Relaxed structures from a DFT study of B on Si's site next to a vacancy of Si in Si (Fd-3m)

They can include metastable forms and reference structures, such as a clean host or a free molecule. Learned potentials proposed many of the starting structures, and made any amorphous part.

A periodic cell (BSi214, net moment 1 μB), relaxed in HSE06:
215
Lattice="16.3327 0 0 0 0 16.3327 0 -16.3327 0" pbc="T T T"
Si 0.374 -15.651 0.389
Si 0.681 -4.726 0.616
Si 3.327 -2.034 0.597
Si 6.116 -15.656 0.672
Si 11.573 -15.643 0.694
Si 3.366 -12.958 0.662
Si 8.842 -12.932 0.682
Si 14.263 -12.866 0.709
Si 0.68 -10.199 0.676
Si 6.109 -10.221 0.674
Si 11.554 -10.188 0.684
Si 3.4 -7.478 0.675
Si 8.83 -7.48 0.679
Si 14.29 -7.486 0.681
Si 11.572 -4.772 0.685
Si 6.108 -4.745 0.672
Si 14.251 -2.059 0.72
Si 8.849 -2.037 0.68
Si 1.856 -0.665 1.846
Si 4.735 -14.303 2.022
Si 10.202 -14.287 2.049
Si 15.605 -14.295 1.99
Si 2.031 -11.577 2.027
Si 7.472 -11.576 2.039
Si 4.756 -8.848 2.034
Si 10.189 -8.837 2.046
Si 15.652 -8.841 2.042
Si 2.033 -6.093 2.007
Si 7.469 -6.111 2.036
Si 12.925 -6.133 2.046
Si 4.71 -3.378 1.999
Si 10.209 -3.402 2.039
Si 15.644 -3.413 2.023
Si 7.479 -0.679 2.037
Si 12.905 -11.526 2.066
Si 12.917 -0.677 2.055
Si 3.296 -15.672 3.291
Si 8.839 -15.654 3.406
Si 14.277 -15.643 3.399
Si 0.666 -12.95 3.368
Si 6.104 -12.943 3.394
Si 11.561 -12.922 3.411
Si 3.395 -10.215 3.392
Si 8.835 -10.212 3.403
Si 14.288 -10.188 3.417
Si 0.681 -7.466 3.385
Si 6.118 -7.485 3.396
Si 11.56 -7.486 3.411
Si 3.393 -4.753 3.385
Si 8.84 -4.758 3.4
Si 14.286 -4.771 3.4
Si 0.655 -2.028 3.357
Si 6.094 -2.039 3.374
Si 11.558 -2.044 3.414
Si 2.023 -14.304 4.732
Si 15.643 -11.582 4.749
Si 2.035 -8.845 4.748
Si 2.031 -3.382 4.732
Si 4.705 -0.673 4.701
Si 15.643 -0.678 4.748
Si 7.473 -14.294 4.762
Si 12.922 -14.287 4.769
Si 4.756 -11.573 4.757
Si 10.199 -11.568 4.773
Si 7.48 -8.844 4.761
Si 12.925 -8.837 4.783
Si 4.755 -6.119 4.75
Si 10.203 -6.116 4.768
Si 15.65 -6.126 4.765
Si 7.47 -3.393 4.751
Si 12.932 -3.402 4.762
Si 10.197 -0.68 4.774
Si 0.674 -15.657 6.114
Si 6.095 -15.661 6.1
Si 11.566 -15.654 6.132
Si 3.393 -12.947 6.106
Si 8.841 -12.937 6.131
Si 14.29 -12.933 6.13
Si 0.679 -10.219 6.115
Si 6.122 -10.212 6.119
Si 11.568 -10.212 6.136
Si 3.4 -7.487 6.112
Si 8.847 -7.487 6.125
Si 14.292 -7.48 6.142
Si 6.124 -4.764 6.115
Si 11.572 -4.758 6.132
Si 0.678 -4.748 6.107
Si 3.394 -2.037 6.106
Si 8.838 -2.043 6.134
Si 14.291 -2.037 6.122
Si 4.757 -14.297 7.479
Si 10.209 -14.294 7.498
Si 15.654 -14.297 7.487
Si 2.038 -11.589 7.481
Si 7.485 -11.569 7.486
Si 12.932 -11.576 7.499
Si 15.654 -8.857 7.491
Si 4.763 -8.848 7.477
Si 10.21 -8.844 7.491
Si 2.041 -6.116 7.465
Si 7.489 -6.121 7.483
Si 12.935 -6.111 7.503
Si 4.765 -3.396 7.47
Si 10.22 -3.393 7.501
Si 15.655 -3.395 7.484
Si 2.04 -0.68 7.479
Si 7.479 -0.677 7.493
Si 12.935 -0.679 7.493
Si 3.4 -15.656 8.848
Si 6.13 -12.939 8.841
Si 3.406 -10.219 8.833
Si 8.852 -10.212 8.85
Si 0.687 -7.475 8.837
Si 6.131 -7.49 8.841
Si 3.411 -4.766 8.828
Si 8.857 -4.764 8.848
Si 0.686 -2.039 8.848
Si 8.872 -15.661 8.876
Si 14.299 -15.656 8.856
Si 0.685 -12.953 8.862
Si 11.577 -12.943 8.867
Si 14.298 -10.221 8.863
Si 11.576 -7.485 8.854
Si 14.299 -4.745 8.864
Si 6.12 -2.045 8.851
Si 11.597 -2.039 8.878
Si 2.041 -14.322 10.238
Si 7.492 -14.297 10.214
Si 12.95 -14.303 10.236
Si 4.77 -11.577 10.202
Si 10.214 -11.573 10.216
Si 15.662 -11.589 10.226
Si 2.049 -8.845 10.187
Si 7.494 -8.848 10.209
Si 12.937 -8.848 10.215
Si 4.774 -6.123 10.198
Si 10.221 -6.118 10.216
Si 15.658 -6.116 10.212
Si 2.053 -3.411 10.195
Si 7.502 -3.396 10.206
Si 4.756 -0.682 10.215
Si 15.664 -0.679 10.219
Si 12.973 -3.378 10.262
Si 10.27 -0.673 10.267
Si 0.694 -15.705 11.619
Si 6.123 -15.656 11.572
Si 14.31 -12.958 11.606
Si 3.406 -12.934 11.565
Si 8.866 -12.947 11.578
Si 0.687 -10.196 11.554
Si 6.138 -10.22 11.566
Si 11.579 -10.215 11.576
Si 3.419 -7.498 11.552
Si 8.86 -7.487 11.571
Si 14.297 -7.478 11.571
Si 0.708 -4.765 11.571
Si 6.143 -4.766 11.56
Si 11.587 -4.753 11.578
Si 3.399 -2.061 11.573
Si 8.866 -2.037 11.578
Si 14.375 -2.035 11.644
Si 11.68 -15.672 11.676
Si 4.733 -14.322 12.931
Si 10.24 -14.304 12.948
Si 7.491 -11.589 12.934
Si 12.944 -11.577 12.94
Si 2.064 -11.537 12.908
Si 4.785 -8.845 12.923
Si 10.223 -8.845 12.936
Si 15.658 -8.843 12.924
Si 2.058 -6.142 12.913
Si 7.506 -6.116 12.93
Si 12.965 -6.093 12.939
Si 4.777 -3.411 12.918
Si 10.239 -3.382 12.941
Si 7.493 -0.68 12.931
Si 15.694 -14.311 12.987
Si 15.811 -3.325 13.023
Si 1.953 -0.83 13.019
Si 13.125 -0.665 13.115
B 1.007 -2.368 13.964
Si 3.352 -15.705 14.277
Si 8.857 -15.657 14.297
Si 6.109 -12.953 14.286
Si 11.604 -12.95 14.306
Si 0.707 -12.88 14.265
Si 3.417 -10.196 14.284
Si 8.857 -10.219 14.293
Si 14.295 -10.199 14.291
Si 0.687 -7.486 14.284
Si 6.134 -7.475 14.285
Si 11.587 -7.466 14.29
Si 3.4 -4.764 14.263
Si 8.864 -4.748 14.294
Si 14.355 -4.726 14.29
Si 6.123 -2.039 14.286
Si 11.614 -2.028 14.316
Si 14.583 -15.651 14.598
Si 1.949 -3.325 15.493
Si 1.985 -14.311 15.61
Si 4.745 -11.589 15.642
Si 7.48 -8.857 15.65
Si 2.047 -8.843 15.646
Si 4.759 -6.116 15.646
Si 15.655 -6.132 15.649
Si 7.487 -3.395 15.649
Si 4.752 -0.679 15.64
Si 7.484 -14.297 15.65
Si 12.981 -14.295 15.699
Si 10.223 -11.582 15.661
Si 15.654 -11.558 15.65
Si 12.929 -8.841 15.652
Si 10.206 -6.126 15.654
Si 12.949 -3.413 15.66
Si 10.223 -0.678 15.661

A periodic cell (BSi214, charge +1), relaxed in HSE06:
215
Lattice="16.3327 0 0 0 0 16.3327 0 -16.3327 0" pbc="T T T"
Si 6.119 -15.658 0.667
Si 11.578 -15.663 0.673
Si 0.683 -15.65 0.678
Si 14.296 -12.951 0.659
Si 3.401 -12.932 0.67
Si 8.848 -12.939 0.679
Si 0.675 -10.213 0.667
Si 6.122 -10.211 0.68
Si 11.568 -10.221 0.686
Si 3.394 -7.485 0.679
Si 8.839 -7.494 0.688
Si 14.281 -7.487 0.681
Si 0.67 -4.755 0.673
Si 6.112 -4.765 0.686
Si 11.552 -4.78 0.704
Si 8.846 -2.052 0.681
Si 3.381 -2.037 0.659
Si 14.288 -2.045 0.685
Si 4.768 -14.29 2.031
Si 10.215 -14.296 2.039
Si 15.653 -14.293 2.038
Si 2.043 -11.565 2.031
Si 7.488 -11.571 2.039
Si 12.934 -11.585 2.036
Si 10.208 -8.852 2.047
Si 4.762 -8.845 2.039
Si 15.654 -8.846 2.041
Si 2.036 -6.118 2.039
Si 7.481 -6.125 2.047
Si 4.748 -3.399 2.036
Si 15.65 -3.401 2.047
Si 2.04 -0.68 2.038
Si 7.487 -0.679 2.041
Si 12.932 -0.683 2.047
Si 12.928 -6.132 2.055
Si 10.201 -3.404 2.055
Si 3.408 -15.65 3.393
Si 8.86 -15.658 3.408
Si 14.295 -15.652 3.403
Si 0.682 -12.924 3.393
Si 6.129 -12.931 3.399
Si 11.575 -12.938 3.406
Si 3.402 -10.204 3.399
Si 8.848 -10.211 3.406
Si 14.292 -10.21 3.405
Si 0.675 -7.472 3.408
Si 6.122 -7.485 3.406
Si 11.568 -7.491 3.415
Si 3.394 -4.758 3.406
Si 8.842 -4.765 3.415
Si 14.291 -4.763 3.409
Si 0.681 -2.038 3.403
Si 6.122 -2.041 3.405
Si 11.57 -2.042 3.409
Si 2.051 -14.281 4.749
Si 7.496 -14.29 4.759
Si 12.937 -14.297 4.772
Si 4.769 -11.564 4.758
Si 10.214 -11.57 4.764
Si 15.658 -11.572 4.766
Si 2.043 -8.837 4.759
Si 7.488 -8.845 4.765
Si 12.934 -8.842 4.779
Si 4.763 -6.119 4.764
Si 10.21 -6.123 4.776
Si 15.654 -6.103 4.785
Si 2.036 -3.396 4.772
Si 7.491 -3.399 4.779
Si 12.934 -3.399 4.767
Si 4.761 -0.675 4.767
Si 10.23 -0.679 4.785
Si 15.658 -0.675 4.764
Si 6.134 -15.65 6.119
Si 0.694 -15.639 6.111
Si 3.409 -12.924 6.118
Si 8.857 -12.932 6.126
Si 14.296 -12.937 6.132
Si 0.682 -10.199 6.119
Si 6.129 -10.204 6.126
Si 11.575 -10.212 6.133
Si 3.401 -7.476 6.126
Si 8.848 -7.485 6.133
Si 14.296 -7.464 6.146
Si 6.121 -4.758 6.133
Si 11.578 -4.755 6.136
Si 3.395 -2.037 6.132
Si 8.869 -2.037 6.146
Si 14.296 -2.037 6.125
Si 11.602 -15.659 6.159
Si 0.674 -4.73 6.159
Si 4.779 -14.282 7.476
Si 10.22 -14.295 7.489
Si 15.678 -14.293 7.487
Si 2.051 -11.554 7.476
Si 7.496 -11.565 7.484
Si 12.937 -11.577 7.491
Si 4.768 -8.837 7.484
Si 10.215 -8.844 7.491
Si 15.653 -8.843 7.487
Si 2.038 -6.113 7.489
Si 7.489 -6.118 7.491
Si 12.932 -6.091 7.52
Si 4.755 -3.396 7.491
Si 10.243 -3.401 7.52
Si 15.664 -3.33 7.529
Si 2.04 -0.655 7.488
Si 7.489 -0.68 7.487
Si 13.003 -0.669 7.529
Si 3.416 -15.639 8.834
Si 8.849 -15.65 8.844
Si 0.694 -12.916 8.834
Si 6.134 -12.924 8.845
Si 3.409 -10.199 8.845
Si 14.295 -10.209 8.846
Si 0.683 -7.484 8.844
Si 6.124 -2.038 8.846
Si 14.448 -15.739 8.933
Si 11.602 -12.964 8.854
Si 8.86 -10.213 8.853
Si 6.119 -7.472 8.853
Si 11.578 -7.479 8.857
Si 8.854 -4.755 8.857
Si 3.368 -4.73 8.854
Si 14.321 -4.708 8.897
Si 11.626 -2.012 8.897
Si 0.594 -1.884 8.933
B 15.973 -0.36 9.887
Si 2.04 -14.293 10.182
Si 7.489 -14.293 10.207
Si 13.003 -14.335 10.196
Si 4.761 -11.572 10.202
Si 10.23 -11.59 10.206
Si 15.658 -11.57 10.202
Si 12.932 -8.852 10.21
Si 2.04 -8.843 10.207
Si 7.487 -8.846 10.206
Si 4.743 -6.103 10.206
Si 10.209 -6.124 10.209
Si 15.65 -6.131 10.21
Si 7.48 -3.401 10.21
Si 1.998 -3.33 10.196
Si 4.763 -0.675 10.202
Si 10.202 -0.683 10.21
Si 12.928 -3.406 10.3
Si 0.594 -15.739 11.412
Si 11.625 -15.702 11.538
Si 0.63 -4.708 11.539
Si 6.124 -15.652 11.565
Si 8.868 -12.951 11.564
Si 3.395 -12.937 11.564
Si 14.296 -12.93 11.564
Si 0.681 -10.209 11.565
Si 6.122 -10.211 11.568
Si 11.57 -10.214 11.569
Si 3.381 -7.464 11.564
Si 8.846 -7.487 11.579
Si 14.288 -7.49 11.572
Si 6.119 -4.763 11.569
Si 11.561 -4.772 11.619
Si 3.403 -2.037 11.564
Si 8.842 -2.045 11.572
Si 4.755 -14.297 12.923
Si 10.242 -14.325 12.928
Si 15.664 -14.335 12.857
Si 2.036 -11.577 12.923
Si 7.491 -11.585 12.926
Si 12.934 -11.573 12.926
Si 10.201 -8.861 12.931
Si 15.65 -8.852 12.928
Si 4.748 -8.842 12.926
Si 12.913 -6.16 12.947
Si 2.007 -6.091 12.928
Si 7.472 -6.132 12.931
Si 4.76 -3.399 12.926
Si 10.173 -3.42 12.947
Si 15.559 -3.406 12.932
Si 12.925 -0.77 12.936
Si 1.998 -0.669 12.858
Si 7.48 -0.683 12.928
Si 14.322 -15.701 14.235
Si 0.63 -2.012 14.234
Si 3.368 -15.659 14.258
Si 8.854 -15.663 14.282
Si 0.674 -12.964 14.258
Si 6.121 -12.938 14.285
Si 11.578 -12.942 14.282
Si 3.394 -10.212 14.285
Si 8.842 -10.221 14.292
Si 14.291 -10.214 14.29
Si 0.67 -7.479 14.282
Si 6.112 -7.491 14.292
Si 11.552 -7.51 14.307
Si 3.391 -4.755 14.282
Si 8.823 -4.78 14.307
Si 14.241 -4.772 14.298
Si 11.561 -2.092 14.299
Si 6.119 -2.042 14.29
Si 2.038 -14.295 15.64
Si 7.489 -14.297 15.645
Si 12.932 -14.325 15.618
Si 4.763 -11.57 15.646
Si 15.654 -11.59 15.63
Si 2.036 -8.844 15.645
Si 2.007 -3.401 15.617
Si 4.743 -0.679 15.63
Si 10.209 -11.581 15.651
Si 7.481 -8.852 15.652
Si 12.928 -8.861 15.659
Si 4.751 -6.123 15.65
Si 10.198 -6.135 15.662
Si 15.651 -6.124 15.651
Si 7.472 -3.404 15.659
Si 12.913 -3.42 15.687
Si 10.208 -0.681 15.652
Si 15.65 -0.683 15.658

A periodic cell (BSi214, charge +1), relaxed in HSE06:
215
Lattice="16.3327 0 0 0 0 16.3327 0 -16.3327 0" pbc="T T T"
Si 0.694 -4.72 0.606
Si 3.361 -2.054 0.606
Si 6.122 -15.656 0.675
Si 0.591 -15.648 0.683
Si 11.535 -15.635 0.696
Si 3.37 -12.964 0.677
Si 8.834 -12.923 0.68
Si 14.276 -12.895 0.695
Si 0.68 -10.203 0.677
Si 6.11 -10.213 0.675
Si 11.564 -10.194 0.68
Si 3.399 -7.478 0.672
Si 8.853 -7.47 0.675
Si 14.296 -7.482 0.675
Si 6.118 -4.759 0.672
Si 11.605 -4.73 0.677
Si 8.843 -2.04 0.677
Si 14.288 -1.951 0.683
Si 4.753 -14.3 2.031
Si 15.604 -14.283 2.048
Si 2.033 -11.576 2.031
Si 7.475 -11.564 2.041
Si 4.757 -8.843 2.034
Si 10.204 -8.834 2.041
Si 15.653 -8.841 2.039
Si 2.036 -6.09 2.006
Si 7.483 -6.117 2.034
Si 12.94 -6.113 2.031
Si 4.731 -3.396 2.006
Si 10.216 -3.392 2.031
Si 15.684 -3.353 1.984
Si 1.993 -0.711 1.984
Si 7.481 -0.68 2.039
Si 12.923 -0.631 2.048
Si 10.186 -14.275 2.056
Si 12.915 -11.546 2.056
Si 3.37 -15.654 3.367
Si 8.834 -15.651 3.408
Si 14.276 -15.635 3.436
Si 0.681 -12.931 3.4
Si 6.114 -12.932 3.399
Si 11.561 -12.921 3.41
Si 3.399 -10.211 3.394
Si 8.843 -10.203 3.401
Si 14.291 -10.194 3.408
Si 0.684 -7.465 3.379
Si 6.126 -7.485 3.395
Si 11.572 -7.474 3.399
Si 3.401 -4.76 3.389
Si 8.851 -4.758 3.394
Si 14.294 -4.729 3.367
Si 0.68 -2.04 3.406
Si 6.105 -2.044 3.379
Si 11.571 -2.041 3.4
Si 2.037 -8.842 4.748
Si 15.658 -6.104 4.74
Si 7.482 -3.397 4.748
Si 4.744 -0.685 4.74
Si 2.033 -14.3 4.755
Si 7.475 -14.29 4.767
Si 12.915 -14.275 4.785
Si 4.757 -11.57 4.761
Si 10.202 -11.561 4.77
Si 15.644 -11.568 4.763
Si 7.484 -8.844 4.761
Si 12.93 -8.834 4.767
Si 4.763 -6.123 4.752
Si 10.21 -6.116 4.761
Si 2.046 -3.406 4.759
Si 12.94 -3.392 4.755
Si 10.208 -0.671 4.763
Si 15.651 -0.678 4.767
Si 0.68 -15.654 6.128
Si 6.11 -15.656 6.118
Si 11.564 -15.651 6.137
Si 3.399 -12.937 6.12
Si 8.843 -12.93 6.128
Si 14.291 -12.923 6.137
Si 0.683 -10.209 6.122
Si 6.125 -10.21 6.121
Si 11.57 -10.203 6.128
Si 3.405 -7.49 6.113
Si 8.85 -7.484 6.121
Si 14.296 -7.47 6.118
Si 0.683 -4.762 6.119
Si 6.13 -4.765 6.113
Si 11.577 -4.758 6.12
Si 3.402 -2.042 6.119
Si 8.849 -2.043 6.122
Si 14.295 -2.04 6.128
Si 4.757 -14.297 7.488
Si 10.204 -14.29 7.497
Si 15.653 -14.292 7.49
Si 2.037 -11.583 7.489
Si 7.484 -11.57 7.487
Si 12.93 -11.564 7.497
Si 4.764 -8.851 7.48
Si 10.21 -8.844 7.487
Si 15.654 -8.844 7.487
Si 2.045 -6.131 7.475
Si 7.491 -6.124 7.48
Si 12.937 -6.117 7.488
Si 4.771 -3.405 7.475
Si 10.223 -3.397 7.489
Si 15.657 -3.403 7.485
Si 2.044 -0.684 7.485
Si 7.485 -0.681 7.487
Si 12.933 -0.68 7.49
Si 14.296 -15.656 8.849
Si 6.126 -12.936 8.846
Si 3.405 -10.218 8.841
Si 8.85 -10.21 8.846
Si 0.688 -7.483 8.848
Si 6.132 -7.491 8.84
Si 11.576 -7.485 8.846
Si 3.414 -4.773 8.83
Si 8.858 -4.765 8.841
Si 0.687 -2.047 8.846
Si 6.123 -2.048 8.848
Si 3.399 -15.659 8.853
Si 8.853 -15.656 8.861
Si 0.684 -12.952 8.866
Si 11.572 -12.932 8.857
Si 14.296 -10.213 8.861
Si 14.299 -4.758 8.853
Si 11.592 -2.044 8.866
Si 2.036 -14.325 10.24
Si 7.483 -14.297 10.214
Si 12.94 -14.3 10.218
Si 4.763 -11.579 10.208
Si 10.21 -11.57 10.215
Si 15.658 -11.591 10.227
Si 2.045 -8.856 10.2
Si 7.491 -8.851 10.207
Si 12.937 -8.843 10.214
Si 4.772 -6.131 10.2
Si 10.219 -6.123 10.208
Si 15.658 -6.118 10.213
Si 2.056 -3.416 10.192
Si 7.497 -3.405 10.2
Si 12.965 -3.396 10.24
Si 4.758 -0.685 10.213
Si 10.231 -0.685 10.227
Si 15.658 -0.685 10.206
Si 0.694 -15.725 11.611
Si 6.118 -15.659 11.572
Si 11.605 -15.654 11.602
Si 14.295 -12.964 11.601
Si 3.401 -12.942 11.571
Si 8.851 -12.937 11.573
Si 0.683 -10.212 11.569
Si 6.13 -10.218 11.566
Si 11.577 -10.211 11.572
Si 3.414 -7.501 11.557
Si 8.858 -7.49 11.566
Si 14.299 -7.478 11.572
Si 0.708 -4.762 11.569
Si 6.141 -4.774 11.557
Si 11.583 -4.76 11.571
Si 3.402 -2.067 11.569
Si 14.365 -2.054 11.611
Si 8.852 -2.042 11.569
Si 4.731 -14.325 12.935
Si 10.216 -14.3 12.939
Si 2.046 -11.571 12.925
Si 7.482 -11.583 12.934
Si 12.94 -11.576 12.939
Si 4.771 -8.856 12.926
Si 10.223 -8.842 12.934
Si 15.657 -8.846 12.928
Si 2.056 -6.138 12.915
Si 7.496 -6.131 12.926
Si 12.965 -6.091 12.935
Si 4.779 -3.416 12.915
Si 10.212 -3.406 12.926
Si 7.486 -0.684 12.928
Si 15.684 -14.347 12.978
Si 15.811 -3.316 13.015
Si 1.956 -0.838 13.015
Si 12.988 -0.711 12.978
B 1.002 -2.362 13.969
Si 3.361 -15.725 14.277
Si 8.843 -15.654 14.291
Si 6.105 -12.952 14.287
Si 0.68 -12.924 14.291
Si 11.571 -12.931 14.29
Si 3.402 -10.212 14.288
Si 8.849 -10.209 14.288
Si 14.295 -10.203 14.291
Si 0.687 -7.485 14.284
Si 6.123 -7.483 14.283
Si 11.592 -7.465 14.287
Si 3.402 -4.762 14.264
Si 8.852 -4.762 14.289
Si 14.365 -4.72 14.277
Si 6.125 -2.047 14.284
Si 11.565 -2.04 14.291
Si 14.289 -15.648 14.38
Si 1.956 -3.316 15.493
Si 1.993 -14.347 15.62
Si 4.744 -11.591 15.646
Si 2.044 -8.846 15.647
Si 7.485 -8.844 15.65
Si 4.758 -6.118 15.645
Si 10.231 -6.104 15.646
Si 15.658 -6.125 15.646
Si 7.486 -3.403 15.647
Si 12.987 -3.353 15.62
Si 4.765 -0.685 15.646
Si 7.481 -14.292 15.651
Si 12.924 -14.283 15.7
Si 10.208 -11.568 15.66
Si 15.651 -11.564 15.653
Si 12.933 -8.841 15.651
Si 10.205 -0.678 15.653

A periodic cell (BSi214, charge -1, net moment 2 μB), relaxed in HSE06:
215
Lattice="16.3327 0 0 0 0 16.3327 0 -16.3327 0" pbc="T T T"
Si 0.531 -15.752 0.579
Si 0.675 -4.707 0.626
Si 3.347 -2.035 0.626
Si 14.392 -1.891 0.579
Si 6.121 -15.654 0.677
Si 11.576 -15.645 0.686
Si 3.375 -12.961 0.665
Si 8.844 -12.929 0.679
Si 14.285 -12.936 0.686
Si 0.678 -10.212 0.676
Si 6.116 -10.21 0.675
Si 11.569 -10.204 0.679
Si 3.395 -7.477 0.676
Si 8.851 -7.475 0.675
Si 14.294 -7.48 0.677
Si 6.117 -4.755 0.676
Si 11.601 -4.735 0.665
Si 8.853 -2.038 0.676
Si 4.751 -14.296 2.035
Si 10.206 -14.29 2.041
Si 15.655 -14.321 2.01
Si 2.036 -11.582 2.033
Si 7.48 -11.568 2.039
Si 12.93 -11.566 2.041
Si 4.757 -8.843 2.036
Si 10.208 -8.84 2.039
Si 15.654 -8.844 2.036
Si 2.029 -6.086 2.006
Si 7.484 -6.117 2.036
Si 12.936 -6.111 2.035
Si 4.726 -3.389 2.006
Si 10.222 -3.396 2.033
Si 15.634 -3.343 1.98
Si 1.983 -0.66 1.98
Si 7.484 -0.681 2.036
Si 12.961 -0.682 2.01
Si 3.375 -15.666 3.37
Si 8.844 -15.652 3.402
Si 14.285 -15.645 3.395
Si 0.669 -12.946 3.385
Si 6.117 -12.934 3.397
Si 11.568 -12.927 3.403
Si 3.396 -10.213 3.393
Si 8.846 -10.206 3.4
Si 14.292 -10.204 3.402
Si 0.681 -7.465 3.381
Si 6.124 -7.484 3.396
Si 11.574 -7.476 3.397
Si 3.396 -4.756 3.39
Si 8.853 -4.756 3.393
Si 14.307 -4.735 3.37
Si 0.677 -2.037 3.377
Si 6.106 -2.041 3.381
Si 11.586 -2.029 3.385
Si 2.036 -14.298 4.749
Si 2.037 -8.841 4.749
Si 15.651 -6.109 4.746
Si 2.034 -3.394 4.75
Si 7.482 -3.397 4.75
Si 12.938 -3.396 4.749
Si 4.75 -0.678 4.746
Si 15.651 -0.679 4.749
Si 7.48 -14.292 4.763
Si 12.93 -14.29 4.765
Si 4.758 -11.57 4.761
Si 10.207 -11.567 4.764
Si 15.653 -11.573 4.758
Si 7.485 -8.845 4.761
Si 12.932 -8.84 4.763
Si 4.76 -6.12 4.753
Si 10.211 -6.118 4.761
Si 10.214 -0.68 4.758
Si 0.678 -15.655 6.118
Si 6.116 -15.656 6.121
Si 11.569 -15.652 6.127
Si 3.396 -12.938 6.118
Si 8.846 -12.931 6.125
Si 14.292 -12.929 6.127
Si 0.68 -10.208 6.123
Si 6.124 -10.21 6.121
Si 11.572 -10.206 6.125
Si 3.402 -7.487 6.116
Si 8.85 -7.484 6.121
Si 14.297 -7.475 6.121
Si 0.681 -4.759 6.116
Si 6.127 -4.762 6.116
Si 11.578 -4.756 6.118
Si 3.399 -2.041 6.116
Si 8.848 -2.04 6.123
Si 14.295 -2.038 6.119
Si 4.757 -14.295 7.488
Si 10.208 -14.292 7.491
Si 15.653 -14.295 7.487
Si 2.037 -11.582 7.49
Si 7.485 -11.57 7.486
Si 12.932 -11.568 7.491
Si 4.762 -8.849 7.482
Si 10.21 -8.845 7.486
Si 15.653 -8.843 7.488
Si 2.041 -6.125 7.478
Si 7.489 -6.122 7.482
Si 12.935 -6.117 7.488
Si 4.765 -3.401 7.478
Si 10.222 -3.397 7.49
Si 15.655 -3.4 7.483
Si 2.04 -0.682 7.483
Si 7.483 -0.68 7.488
Si 12.935 -0.681 7.487
Si 6.124 -12.935 8.847
Si 3.402 -10.215 8.844
Si 8.85 -10.21 8.847
Si 6.128 -7.488 8.843
Si 11.575 -7.484 8.847
Si 3.407 -4.767 8.837
Si 8.855 -4.762 8.844
Si 0.681 -2.041 8.848
Si 3.395 -15.655 8.854
Si 8.851 -15.656 8.855
Si 14.294 -15.654 8.851
Si 0.681 -12.95 8.866
Si 11.574 -12.934 8.855
Si 14.297 -10.21 8.855
Si 0.684 -7.478 8.853
Si 14.295 -4.755 8.854
Si 6.119 -2.043 8.853
Si 11.59 -2.041 8.865
Si 2.029 -14.325 10.245
Si 7.484 -14.295 10.214
Si 12.936 -14.296 10.22
Si 4.76 -11.578 10.211
Si 10.21 -11.57 10.213
Si 15.651 -11.585 10.221
Si 2.041 -8.853 10.206
Si 7.489 -8.849 10.209
Si 12.935 -8.843 10.214
Si 4.767 -6.127 10.204
Si 10.218 -6.12 10.211
Si 15.655 -6.112 10.219
Si 2.048 -3.408 10.202
Si 7.493 -3.401 10.206
Si 12.965 -3.389 10.245
Si 4.752 -0.682 10.219
Si 10.225 -0.678 10.221
Si 15.654 -0.682 10.215
Si 0.675 -15.705 11.624
Si 6.117 -15.655 11.576
Si 11.601 -15.666 11.596
Si 14.307 -12.961 11.596
Si 3.396 -12.941 11.575
Si 8.853 -12.938 11.575
Si 0.681 -10.215 11.572
Si 6.127 -10.215 11.569
Si 11.578 -10.213 11.575
Si 3.407 -7.494 11.564
Si 8.855 -7.487 11.569
Si 14.295 -7.477 11.576
Si 6.134 -4.767 11.564
Si 11.581 -4.756 11.575
Si 0.693 -4.749 11.582
Si 3.389 -2.053 11.582
Si 8.855 -2.041 11.572
Si 14.345 -2.035 11.624
Si 4.726 -14.325 12.942
Si 10.222 -14.298 12.935
Si 2.034 -11.582 12.937
Si 7.481 -11.582 12.934
Si 12.938 -11.582 12.935
Si 4.765 -8.853 12.93
Si 10.222 -8.841 12.934
Si 15.655 -8.848 12.931
Si 2.048 -6.129 12.923
Si 7.493 -6.125 12.93
Si 12.965 -6.086 12.942
Si 4.769 -3.408 12.923
Si 10.222 -3.394 12.937
Si 7.488 -0.682 12.931
Si 15.633 -14.351 12.988
Si 15.793 -3.302 13.028
Si 1.943 -0.82 13.029
Si 12.991 -0.66 12.988
B 0.99 -2.35 13.981
Si 3.347 -15.705 14.296
Si 8.853 -15.655 14.293
Si 0.677 -12.954 14.294
Si 6.106 -12.95 14.29
Si 11.586 -12.946 14.302
Si 3.399 -10.215 14.29
Si 8.848 -10.208 14.291
Si 14.295 -10.212 14.293
Si 0.681 -7.483 14.29
Si 6.119 -7.478 14.287
Si 11.59 -7.465 14.29
Si 8.855 -4.759 14.29
Si 3.389 -4.749 14.278
Si 14.345 -4.707 14.296
Si 6.123 -2.041 14.29
Si 11.594 -2.037 14.294
Si 14.392 -15.752 14.44
Si 1.943 -3.302 15.511
Si 12.961 -14.32 15.649
Si 2.04 -8.848 15.649
Si 4.752 -6.112 15.649
Si 15.654 -6.116 15.649
Si 7.488 -3.4 15.649
Si 4.756 -0.682 15.649
Si 1.983 -14.351 15.671
Si 7.484 -14.295 15.65
Si 4.75 -11.585 15.653
Si 10.214 -11.573 15.651
Si 15.651 -11.582 15.652
Si 7.483 -8.842 15.651
Si 12.935 -8.844 15.65
Si 10.225 -6.109 15.653
Si 12.991 -3.343 15.67
Si 10.222 -0.679 15.652
